Relaxed structures from a DFT study of these cases:
- Mg on Ga's site with added H near the interface of amorphous Al2O3 on amorphous InGaZnO4
- Mg on Ga's site near the interface of amorphous Al2O3 on amorphous InGaZnO4

They can include metastable forms and reference structures, such as a clean host or a free molecule. Learned potentials proposed many of the starting structures, and made any amorphous part.

A periodic cell (Al52Ga19HIn20MgO158Zn20), relaxed in r2SCAN:
271
Lattice="11 0 0 0 11 0 0 0 25.6374" pbc="T T T"
O 7.585 9.472 0.224
Ga 8.298 3.743 0.316
O 0.289 9.91 0.252
In 2.574 3.933 0.494
Zn 6.935 0.24 0.662
Zn 3.558 0.518 0.668
O 5.709 7.183 0.676
Ga 5.695 5.292 1.088
O 8.96 5.324 1.095
In 3.57 7.493 1.098
O 1.384 7.705 1.135
In 9.418 9.074 1.069
O 5.862 3.211 1.184
In 10.943 6.132 1.159
O 3.841 5.369 1.315
O 3.084 2.183 1.627
O 9.08 2.655 1.614
Zn 10.985 2.88 1.647
O 3.359 9.784 1.577
O 0.412 0.961 1.75
Zn 1.482 9.623 1.856
O 0.922 4.467 2.184
O 5.833 0.267 2.331
O 8.825 10.567 2.494
Ga 5.824 2.091 2.582
O 9.66 7.518 2.551
O 6.386 5.535 2.883
Zn 8.441 5.797 2.96
Ga 10.399 0.274 3.112
O 4.265 7.674 3.121
Ga 2.848 1.983 3.421
Zn 8.855 2.843 3.52
O 0.432 9.703 3.522
In 4.295 9.849 3.476
O 1.091 6.713 3.746
O 7.171 2.043 3.851
O 4.598 2.635 3.89
Zn 4.99 4.645 3.984
Ga 1.356 4.861 3.967
Ga 10.754 7.958 3.988
O 2.898 0.303 4.105
In 7.401 10.882 4.156
O 9.326 4.531 4.258
In 6.004 7.286 4.332
O 1.649 2.978 4.351
Zn 2.897 7.109 4.389
O 6.057 9.343 4.412
O 10.112 1.435 4.508
O 3.213 5.157 4.574
O 7.902 6.87 5.043
Zn 1.641 10.155 5.074
O 3.009 8.822 5.242
Ga 5.688 2.353 5.522
O 8.784 10.03 5.513
Zn 0.112 2.903 5.638
O 6.143 4.169 5.555
O 10.653 8.082 5.791
O 6.509 0.791 5.941
O 0.833 4.851 5.884
In 8.261 4.961 5.969
O 5.02 6.816 6.17
In 2.768 3.955 6.346
In 9.781 0.5 6.538
O 4.097 2.232 6.585
In 8.662 8.21 6.631
Zn 0.281 6.479 6.724
O 0.827 10.683 6.763
O 9.706 2.59 7.024
In 3.887 8.271 7.087
Zn 2.716 0.835 7.228
O 1.469 2.438 7.159
Zn 5.615 5.343 7.371
O 9.409 6.259 7.398
O 4.104 10.34 7.531
O 1.721 7.605 7.675
In 6.287 10.803 7.739
O 7.423 4.411 7.798
O 7.002 8.784 7.819
Ga 0.787 9.228 7.926
O 3.95 4.455 7.992
O 8.389 0.389 8.161
In 8.078 2.542 8.5
Ga 4.364 2.68 8.519
O 6.052 1.884 8.584
O 10.077 8.965 8.617
In 0.235 2.975 8.777
Zn 8.545 5.471 9.027
O 3.293 1.173 9.23
O 5.885 6.062 9.238
O 4.198 8.268 9.241
O 1.886 9.683 9.4
O 10.882 1.036 9.487
Ga 3.852 10.15 9.528
O 9.466 3.789 9.636
Zn 2.184 7.519 9.626
In 6.351 8.078 9.682
O 5.746 10.434 9.907
O 1.699 3.745 10.002
In 9.244 10.954 10.039
Zn 1.556 0.446 10.125
O 8.299 6.997 10.231
Ga 9.922 7.893 10.157
O 4.585 3.354 10.346
Ga 4.657 5.241 10.327
Zn 6.037 1.487 10.53
O 8.015 1.588 10.585
O 3.078 6.225 10.709
O 0.452 7.049 10.687
Ga 2.937 2.845 11.149
O 9.544 9.362 11.301
In 1.307 5.192 11.57
O 3.57 9.655 11.613
O 2.124 1.304 11.707
In 9.197 2.873 11.727
Mg 4.207 7.541 11.785
O 6.027 8.448 11.912
O 5.42 5.881 11.962
Zn 7.426 6.238 11.963
Zn 5.407 10.34 12.114
O 5.247 1.26 12.242
O 10.947 3.702 12.29
H 0.521 7.771 12.306
O 8.117 4.534 12.398
O 2.908 4.056 12.515
O 10.1 1.028 12.739
Ga 0.913 1.221 13.053
Ga 9.585 8.965 13.107
O 0.352 8.197 13.189
Zn 4.397 4.855 13.344
O 8.267 7.664 13.3
Ga 2.773 9.444 13.269
O 3.222 7.636 13.435
O 0.794 5.592 13.639
Ga 5.953 2.04 13.7
Ga 6.636 8.393 13.74
O 7.814 2.194 13.784
O 1.556 10.676 13.904
O 5.892 3.838 14.04
O 6.357 10.186 14.031
Al 0.106 4.02 14.075
Al 7.762 4.07 14.06
O 0.959 2.476 14.341
Al 0.718 7.019 14.567
O 9.554 9.937 14.631
In 9.326 1.075 14.791
O 9.46 3.88 14.835
O 7.455 5.586 15.039
O 3.347 9.407 15.142
O 4.109 5.751 15.224
O 5.737 7.619 15.223
Al 3.673 7.591 15.257
O 5.335 1.442 15.377
O 10.27 7.259 15.53
Al 6.222 10.921 15.638
O 2.008 6.888 15.714
Al 2.018 10.446 15.675
O 3.085 3.439 15.811
Al 5.801 5.716 15.798
O 0.692 4.302 16.036
Al 2.468 5.109 16.021
Al 8.708 6.491 15.951
Al 1.429 2.557 16.074
Al 9.883 8.967 16.107
O 7.851 0.335 16.217
O 2.255 1.028 16.302
Al 4.605 2.778 16.389
O 8.239 8.211 16.364
O 0.546 9.642 16.352
O 10.53 1.909 16.475
Al 9.808 3.609 16.657
O 5.721 4.138 16.759
O 5.605 9.758 16.797
Al 6.561 8.213 16.937
O 8.062 2.863 17.219
O 8.944 5.198 17.172
O 3.975 7.694 17.271
O 6.615 6.393 17.38
Al 7.269 4.399 17.59
O 2.763 10.194 17.691
Al 7.901 1.199 17.76
O 2.521 5.259 17.805
Al 4.231 9.336 17.817
O 4.305 1.966 17.917
O 1.549 2.618 18.045
Al 2.65 1.091 18.138
Al 1.023 9.607 18.078
Al 2.756 6.911 18.316
O 10.325 3.549 18.478
O 10.19 9.121 18.496
O 6.497 0.568 18.639
Al 10.891 1.822 18.619
Al 1.172 4.345 18.617
O 1.391 7.977 18.575
O 9.326 0.847 18.743
O 6.776 8.516 18.716
O 0.881 0.232 18.81
O 0.128 5.778 18.877
Al 9.466 5.075 19.204
Al 7.217 6.8 19.15
O 7.482 4.771 19.317
O 8.956 6.862 19.345
Al 10.705 7.464 19.269
Al 5.133 1.546 19.459
O 4.569 9.37 19.616
Al 9.484 10.325 19.627
Al 6.395 9.993 19.778
O 3.344 0.925 19.88
O 3.477 6.755 19.93
O 1.891 4.266 20.324
O 0.454 1.939 20.43
O 5.965 6.411 20.361
O 6.004 2.827 20.45
O 8.005 10.199 20.502
Al 0.983 0.222 20.703
Al 4.854 7.786 20.734
Al 6.168 4.644 20.785
O 2.086 9.782 20.84
O 5.574 0.378 20.868
O 9.784 4.724 20.933
Al 3.773 10.507 20.929
Al 2.963 5.495 21.047
O 0.117 7.505 20.997
O 10.46 10.372 21.055
Al 1.308 3.022 21.46
O 6.204 8.806 21.454
O 4.386 4.59 21.632
Al 6.606 1.676 21.815
Al 0.062 5.805 21.805
Al 1.678 8.192 21.767
O 3.622 8.239 22.01
O 1.831 6.292 22.145
Al 7.601 9.631 22.126
O 8.278 2.348 22.246
O 7.202 4.864 22.301
Al 8.889 4.205 22.385
O 1.002 0.487 22.518
O 2.698 2.471 22.49
O 0.441 3.984 22.633
O 3.874 10.944 22.748
Al 4.15 3.385 22.914
Al 10.618 10.25 22.855
O 6.99 0.111 23.002
O 9.068 9.085 22.979
O 5.621 2.418 23.123
O 9.791 5.954 23.082
Al 2.473 0.865 23.297
O 0.779 8.874 23.274
O 5.033 6.434 23.622
Al 4.147 7.901 23.641
Al 6.588 5.755 23.716
Al 5.353 10.823 23.734
Al 9.279 7.473 23.762
Al 8.715 1.727 23.868
O 10.008 0.531 24.182
O 9.321 3.546 24.206
O 7.584 7.165 24.201
Al 0.109 3.928 24.329
O 5.363 9.12 24.254
O 4.062 3.475 24.684
O 2.83 8.034 24.773
O 2.152 0.531 24.957
Al 5.719 2.648 25.02
Al 1.051 8.397 25.015
O 6.693 4.599 25.101
O 5.201 0.81 25.217
O 7.51 1.951 25.176
O 0.999 5.144 25.215
O 10.269 7.668 25.228
Al 6.558 8.216 25.212
O 0.588 2.572 25.35
Al 0.45 0.737 25.51

A periodic cell (Al52Ga19HIn20MgO158Zn20, charge +1, net moment 1 μB), relaxed in r2SCAN:
271
Lattice="11 0 0 0 11 0 0 0 25.6374" pbc="T T T"
O 7.582 9.48 0.226
O 0.288 9.917 0.249
Ga 8.303 3.749 0.314
In 2.58 3.945 0.496
Zn 6.954 0.254 0.679
Zn 3.562 0.531 0.681
O 5.713 7.184 0.67
Ga 5.7 5.297 1.082
O 8.97 5.326 1.099
In 3.58 7.504 1.091
O 1.393 7.715 1.142
In 9.417 9.085 1.058
O 5.864 3.227 1.181
In 10.95 6.141 1.165
O 3.846 5.377 1.331
O 3.099 2.197 1.642
O 9.086 2.659 1.614
Zn 10.99 2.894 1.643
O 3.354 9.806 1.603
O 0.42 0.972 1.75
Zn 1.475 9.636 1.849
O 0.93 4.475 2.187
O 5.84 0.286 2.357
O 9.642 7.537 2.547
O 8.803 10.597 2.471
Ga 5.801 2.117 2.58
O 6.393 5.547 2.882
Zn 8.446 5.808 2.954
Ga 10.377 0.3 3.092
O 4.285 7.686 3.108
Ga 2.839 2.011 3.433
Zn 8.846 2.872 3.509
O 0.406 9.724 3.507
In 4.277 9.868 3.499
O 1.054 6.718 3.738
O 7.15 2.099 3.852
O 4.59 2.681 3.897
Zn 4.974 4.687 3.968
Ga 1.342 4.872 3.975
Ga 10.732 7.981 3.982
In 7.375 10.912 4.127
O 2.913 0.351 4.164
O 9.343 4.546 4.266
Zn 2.87 7.124 4.311
In 6.02 7.311 4.309
O 1.638 3.002 4.362
O 10.1 1.462 4.495
O 6.034 9.373 4.458
O 3.203 5.185 4.589
O 7.91 6.888 5.034
Zn 1.612 10.177 5.041
O 2.974 8.832 5.173
Ga 5.702 2.405 5.501
O 8.753 10.054 5.488
Zn 0.108 2.94 5.637
O 6.14 4.227 5.566
O 10.643 8.122 5.788
O 6.542 0.858 5.938
O 0.839 4.887 5.905
In 8.277 4.984 5.971
O 5.039 6.823 6.155
In 2.78 4.022 6.381
In 9.755 0.534 6.489
O 4.124 2.304 6.602
In 8.648 8.236 6.608
Zn 0.274 6.518 6.72
O 0.817 10.74 6.73
O 9.704 2.622 7.028
In 3.859 8.264 7.003
Zn 2.71 0.893 7.117
O 1.48 2.494 7.156
Zn 5.646 5.36 7.342
O 9.4 6.287 7.395
O 4.11 10.348 7.38
O 1.731 7.666 7.611
In 6.316 10.807 7.676
O 7.419 4.43 7.811
O 7.006 8.801 7.814
Ga 0.779 9.276 7.878
O 8.403 0.412 8.142
O 3.984 4.493 8.055
In 8.061 2.545 8.52
Ga 4.386 2.672 8.544
O 6.056 1.862 8.644
O 10.067 9.039 8.584
In 0.212 2.993 8.753
Zn 8.56 5.495 9.025
O 3.284 1.149 9.143
O 5.857 6.131 9.204
O 4.137 8.289 9.198
Ga 3.83 10.201 9.291
O 1.894 9.729 9.357
O 10.916 1.084 9.537
O 9.442 3.794 9.647
Zn 2.181 7.56 9.573
In 6.32 8.151 9.689
O 5.668 10.39 9.818
O 1.653 3.8 9.998
In 9.309 10.924 9.99
Zn 1.596 0.475 10.143
Ga 9.923 7.907 10.094
Ga 4.584 5.261 10.196
O 8.275 7.046 10.206
O 0.406 6.906 10.319
O 4.519 3.383 10.364
Zn 6.09 1.263 10.556
O 8.043 1.517 10.592
O 3.035 6.247 10.705
Ga 2.88 2.944 11.144
O 9.725 9.358 11.282
In 1.13 5.285 11.47
O 2.164 1.376 11.711
In 9.193 2.852 11.723
Mg 4.187 7.574 11.744
O 3.349 9.459 11.839
O 5.421 5.865 11.872
Zn 7.467 6.257 11.933
O 5.954 8.493 11.928
O 5.229 1.218 12.247
O 10.919 3.768 12.281
O 8.113 4.535 12.372
Zn 5.029 10.305 12.387
O 2.898 4.218 12.51
O 10.13 1.106 12.75
Ga 0.939 1.292 13.061
Ga 9.776 8.904 13.077
O 8.313 7.702 13.208
Zn 4.503 4.848 13.275
Ga 2.234 9.235 13.269
H 2.663 6.509 13.386
O 3.237 7.29 13.439
O 0.556 8.29 13.388
O 0.817 5.651 13.614
Ga 5.976 2.009 13.685
Ga 6.695 8.433 13.714
O 7.825 2.202 13.783
O 5.912 3.827 13.999
Al 7.794 4.082 14.047
O 1.477 10.792 13.965
Al 0.125 4.075 14.069
O 6.284 10.195 14.056
O 1.105 2.607 14.277
O 9.49 9.918 14.561
Al 0.661 7.018 14.652
In 9.318 1.036 14.768
O 9.481 3.914 14.81
O 7.454 5.595 15.014
O 3.122 9.224 15.003
O 5.721 7.627 15.192
O 4.136 5.705 15.277
Al 3.685 7.531 15.345
O 5.354 1.454 15.375
O 10.206 7.232 15.575
O 2.006 6.815 15.733
Al 1.984 10.43 15.682
Al 6.21 10.924 15.664
O 3.102 3.417 15.841
Al 5.825 5.698 15.813
O 0.699 4.304 16.044
Al 8.641 6.49 16.024
Al 9.831 8.979 16.04
Al 1.436 2.543 16.055
Al 2.484 5.069 16.067
O 7.856 0.286 16.221
O 2.265 1.016 16.299
O 8.196 8.245 16.343
O 10.555 1.908 16.354
Al 4.617 2.76 16.41
O 0.474 9.654 16.364
Al 9.832 3.591 16.631
O 5.757 4.11 16.758
O 5.531 9.756 16.782
Al 6.524 8.229 16.921
O 8.091 2.805 17.196
O 8.929 5.152 17.176
O 6.645 6.407 17.347
O 3.972 7.677 17.28
Al 7.295 4.315 17.608
O 2.733 10.15 17.631
Al 7.92 1.154 17.763
O 2.537 5.23 17.841
O 4.31 1.938 17.925
Al 4.206 9.321 17.857
O 1.54 2.597 18.046
Al 2.643 1.07 18.136
Al 0.98 9.588 18.082
Al 2.746 6.889 18.337
O 10.324 3.516 18.467
O 6.505 0.543 18.637
Al 1.172 4.325 18.632
O 1.384 7.957 18.563
O 10.197 9.107 18.568
O 9.355 0.827 18.738
Al 10.912 1.812 18.684
O 6.755 8.514 18.701
O 0.902 0.22 18.823
O 0.123 5.755 18.875
Al 7.21 6.795 19.133
Al 9.463 5.052 19.206
O 7.478 4.74 19.315
O 8.948 6.839 19.323
Al 10.7 7.445 19.278
Al 5.134 1.52 19.469
O 4.557 9.352 19.63
Al 9.489 10.317 19.659
Al 6.395 9.976 19.791
O 3.345 0.887 19.875
O 3.472 6.749 19.944
O 1.889 4.254 20.338
O 5.962 6.393 20.339
O 0.466 1.928 20.456
O 6.003 2.807 20.453
O 8.003 10.197 20.513
Al 0.997 0.205 20.724
Al 4.858 7.767 20.747
Al 6.166 4.629 20.784
O 2.082 9.761 20.849
O 5.575 0.358 20.871
O 9.786 4.708 20.935
O 0.118 7.481 21.003
Al 3.772 10.482 20.951
Al 2.964 5.484 21.059
O 10.46 10.386 21.084
O 6.216 8.786 21.447
Al 1.317 3.015 21.484
O 4.391 4.58 21.632
Al 6.608 1.663 21.823
Al 0.067 5.789 21.816
Al 1.676 8.178 21.778
O 3.629 8.245 22.014
Al 7.602 9.623 22.139
O 1.838 6.286 22.157
O 8.278 2.344 22.252
O 7.2 4.861 22.297
Al 8.884 4.2 22.388
O 1.019 0.478 22.536
O 2.709 2.466 22.501
O 0.45 3.987 22.642
O 3.881 10.94 22.762
Al 4.158 3.383 22.921
Al 10.622 10.25 22.875
O 6.989 0.104 23.008
O 9.072 9.083 22.99
O 5.624 2.409 23.13
O 9.791 5.945 23.086
Al 2.486 0.865 23.315
O 0.779 8.864 23.28
O 5.035 6.434 23.611
Al 4.153 7.903 23.644
Al 6.592 5.758 23.712
Al 9.286 7.467 23.765
Al 5.359 10.826 23.752
Al 8.721 1.73 23.875
O 10.014 0.537 24.19
O 9.325 3.547 24.208
O 7.589 7.166 24.2
Al 0.11 3.94 24.337
O 5.369 9.12 24.256
O 4.07 3.481 24.69
O 2.837 8.043 24.777
O 2.159 0.537 24.973
Al 5.725 2.65 25.023
Al 1.054 8.397 25.019
O 6.702 4.604 25.098
O 5.208 0.813 25.235
O 7.515 1.954 25.182
O 1.004 5.155 25.22
O 10.274 7.667 25.233
Al 6.566 8.219 25.211
O 0.597 2.582 25.353
Al 0.455 0.748 25.512

A periodic cell (Al52Ga19HIn20MgO158Zn20, charge +1, net moment 1 μB), relaxed in r2SCAN:
271
Lattice="11 0 0 0 11 0 0 0 25.6374" pbc="T T T"
O 7.58 9.487 0.221
O 0.281 9.919 0.243
Ga 8.302 3.755 0.312
In 2.577 3.947 0.504
Zn 6.946 0.258 0.668
Zn 3.552 0.536 0.673
O 5.704 7.195 0.659
Ga 5.697 5.307 1.071
O 8.976 5.327 1.096
In 3.575 7.513 1.083
O 1.39 7.721 1.135
In 9.415 9.087 1.053
O 5.853 3.228 1.173
In 10.955 6.141 1.164
O 3.844 5.385 1.325
O 3.088 2.193 1.646
O 9.086 2.658 1.605
Zn 10.989 2.892 1.638
O 3.348 9.817 1.604
O 0.418 0.97 1.746
Zn 1.47 9.643 1.842
O 0.937 4.468 2.182
O 5.837 0.279 2.349
O 9.649 7.54 2.535
O 8.81 10.596 2.468
Ga 5.802 2.11 2.566
O 6.399 5.555 2.86
Zn 8.455 5.81 2.951
Ga 10.383 0.297 3.092
O 4.291 7.699 3.093
Ga 2.845 2.005 3.44
Zn 8.855 2.87 3.502
O 0.413 9.723 3.507
In 4.276 9.873 3.5
O 1.061 6.71 3.712
O 7.161 2.089 3.825
O 4.597 2.672 3.885
Zn 4.983 4.683 3.946
Ga 1.344 4.869 3.973
Ga 10.742 7.973 3.969
In 7.383 10.911 4.115
O 2.911 0.349 4.19
O 9.374 4.54 4.253
Zn 2.879 7.113 4.286
In 6.034 7.314 4.277
O 1.645 3.002 4.368
O 10.114 1.46 4.495
O 6.036 9.378 4.461
O 3.213 5.181 4.569
O 7.93 6.878 4.991
Zn 1.607 10.152 5.053
O 2.968 8.81 5.167
Ga 5.729 2.415 5.484
O 6.172 4.23 5.513
O 8.769 10.05 5.471
Zn 0.134 2.945 5.651
O 10.658 8.114 5.773
O 6.598 0.884 5.936
O 0.859 4.904 5.91
In 8.299 4.976 5.952
O 5.067 6.822 6.119
In 2.805 4.033 6.376
In 9.777 0.526 6.476
O 4.153 2.307 6.577
In 8.661 8.22 6.564
Zn 0.283 6.532 6.737
O 0.846 10.738 6.753
O 9.743 2.613 7.039
In 3.887 8.25 6.976
Zn 2.744 0.912 7.066
O 1.511 2.517 7.178
Zn 5.67 5.349 7.291
O 4.148 10.347 7.315
O 9.392 6.298 7.395
O 1.741 7.681 7.655
In 6.362 10.812 7.653
O 7.447 4.375 7.763
O 7.065 8.812 7.804
O 4.035 4.49 8.025
Ga 0.844 9.314 7.952
O 8.448 0.407 8.136
In 8.088 2.532 8.527
Ga 4.407 2.685 8.537
O 6.072 1.873 8.655
In 0.194 3.011 8.75
O 10.143 9.065 8.662
Zn 8.482 5.51 9.017
O 3.327 1.153 9.089
O 4.193 8.28 9.143
O 6.059 6.129 9.161
Ga 3.878 10.2 9.204
O 1.974 9.767 9.419
O 10.965 1.107 9.574
Zn 2.248 7.525 9.591
O 9.425 3.806 9.693
In 6.388 8.172 9.679
O 5.692 10.382 9.774
O 1.548 3.959 10.005
In 9.373 10.906 9.982
Zn 1.692 0.572 10.135
Ga 9.988 7.926 10.158
Ga 4.924 5.232 10.251
O 8.359 7.052 10.255
O 4.504 3.415 10.383
O 0.485 6.923 10.408
Zn 6.08 1.223 10.543
O 8.039 1.452 10.571
O 3.324 6.272 10.635
Ga 2.806 3.157 11.161
O 9.757 9.374 11.331
H 3.006 5.639 11.382
In 0.689 5.198 11.545
O 2.182 1.531 11.71
In 9.096 2.74 11.788
Mg 4.373 7.563 11.794
O 5.563 5.889 11.924
O 6.068 8.561 11.923
O 3.413 9.365 11.946
Zn 7.594 6.286 12.008
O 5.213 1.189 12.229
O 10.902 3.487 12.36
O 8.201 4.537 12.426
O 2.769 4.562 12.378
Zn 5.077 10.295 12.432
O 10.092 0.976 12.785
Ga 0.901 1.323 13.016
Ga 9.798 8.996 13.143
Zn 4.424 4.964 13.34
O 8.373 7.731 13.28
Ga 2.222 9.187 13.323
O 3.38 7.406 13.448
O 0.554 8.287 13.401
O 0.307 5.619 13.592
Ga 5.917 2.017 13.667
O 7.776 2.164 13.721
Ga 6.746 8.448 13.751
O 1.521 10.811 13.906
O 5.862 3.83 13.958
Al 7.74 4.053 14.058
O 6.293 10.197 14.088
Al 0.018 3.972 14.163
O 1.011 2.516 14.36
Al 0.584 6.973 14.608
O 9.507 9.929 14.675
In 9.308 1.055 14.811
O 9.387 3.724 14.896
O 7.476 5.588 15.022
O 3.112 9.248 15.059
O 5.755 7.63 15.216
O 4.152 5.727 15.255
Al 3.683 7.551 15.32
O 5.323 1.459 15.368
O 2 6.76 15.577
Al 1.969 10.481 15.641
O 10.242 7.252 15.685
Al 6.193 10.943 15.684
O 3.091 3.43 15.815
Al 5.842 5.726 15.808
O 0.674 4.3 16.016
Al 2.461 5.069 16.04
Al 8.659 6.503 16.041
Al 1.425 2.542 16.098
O 7.825 0.339 16.24
Al 9.861 8.986 16.173
O 2.285 1.029 16.316
Al 4.605 2.774 16.402
O 8.197 8.244 16.373
O 0.52 9.689 16.365
O 10.546 1.882 16.506
Al 9.758 3.547 16.709
O 5.746 4.126 16.735
O 5.532 9.754 16.791
Al 6.531 8.233 16.933
O 8.911 5.151 17.192
O 8.048 2.82 17.284
O 3.929 7.68 17.264
O 6.629 6.4 17.369
Al 7.256 4.352 17.631
O 2.763 10.186 17.691
Al 7.888 1.16 17.804
O 2.5 5.254 17.81
O 4.314 1.972 17.933
Al 4.21 9.316 17.863
Al 2.658 1.082 18.15
O 1.552 2.617 18.051
Al 1.027 9.612 18.071
Al 2.736 6.893 18.35
O 10.319 3.53 18.5
O 10.172 9.114 18.474
Al 10.892 1.801 18.632
Al 1.157 4.332 18.64
O 1.376 7.969 18.551
O 6.474 0.531 18.651
O 6.735 8.511 18.715
O 0.886 0.226 18.819
O 9.326 0.823 18.761
O 0.114 5.768 18.871
Al 9.453 5.068 19.213
Al 7.199 6.8 19.155
O 7.462 4.77 19.337
O 8.941 6.86 19.321
Al 10.695 7.455 19.255
Al 5.125 1.532 19.48
O 4.551 9.351 19.643
Al 9.48 10.3 19.639
Al 6.381 9.976 19.806
O 3.348 0.91 19.886
O 3.463 6.748 19.948
O 1.88 4.266 20.337
O 0.454 1.933 20.436
O 5.949 6.405 20.362
O 6.001 2.817 20.457
O 8 10.175 20.508
Al 0.978 0.215 20.712
Al 6.155 4.638 20.8
Al 4.847 7.777 20.76
O 2.075 9.775 20.841
O 5.57 0.366 20.885
O 9.773 4.729 20.937
O 0.113 7.498 20.982
Al 3.762 10.494 20.951
Al 2.952 5.489 21.071
O 10.458 10.36 21.061
Al 1.298 3.017 21.473
O 6.202 8.796 21.464
O 4.378 4.582 21.639
Al 6.605 1.672 21.827
Al 0.054 5.806 21.81
Al 1.665 8.191 21.773
O 3.611 8.251 22.015
Al 7.596 9.627 22.142
O 1.821 6.297 22.157
O 8.273 2.352 22.251
O 7.195 4.867 22.306
Al 8.882 4.209 22.392
O 0.997 0.484 22.524
O 2.69 2.47 22.498
O 0.433 3.99 22.634
O 3.866 10.946 22.761
Al 4.143 3.38 22.923
Al 10.611 10.251 22.863
O 6.989 0.113 23.009
O 9.067 9.089 22.989
O 5.612 2.411 23.129
O 9.786 5.957 23.085
Al 2.465 0.867 23.306
O 0.771 8.871 23.273
O 5.029 6.446 23.604
Al 4.146 7.915 23.643
Al 6.585 5.769 23.714
Al 5.35 10.837 23.743
Al 9.28 7.475 23.767
Al 8.714 1.735 23.873
O 10.005 0.538 24.185
O 9.32 3.554 24.208
O 7.582 7.177 24.197
Al 0.108 3.941 24.333
O 5.361 9.132 24.253
O 4.06 3.482 24.69
O 2.83 8.055 24.773
O 2.148 0.537 24.965
Al 5.716 2.653 25.022
Al 1.047 8.403 25.013
O 6.698 4.616 25.1
O 5.2 0.818 25.231
O 7.507 1.962 25.178
O 1.004 5.155 25.216
O 10.272 7.67 25.23
Al 6.559 8.232 25.206
O 0.59 2.581 25.346
Al 0.445 0.749 25.506
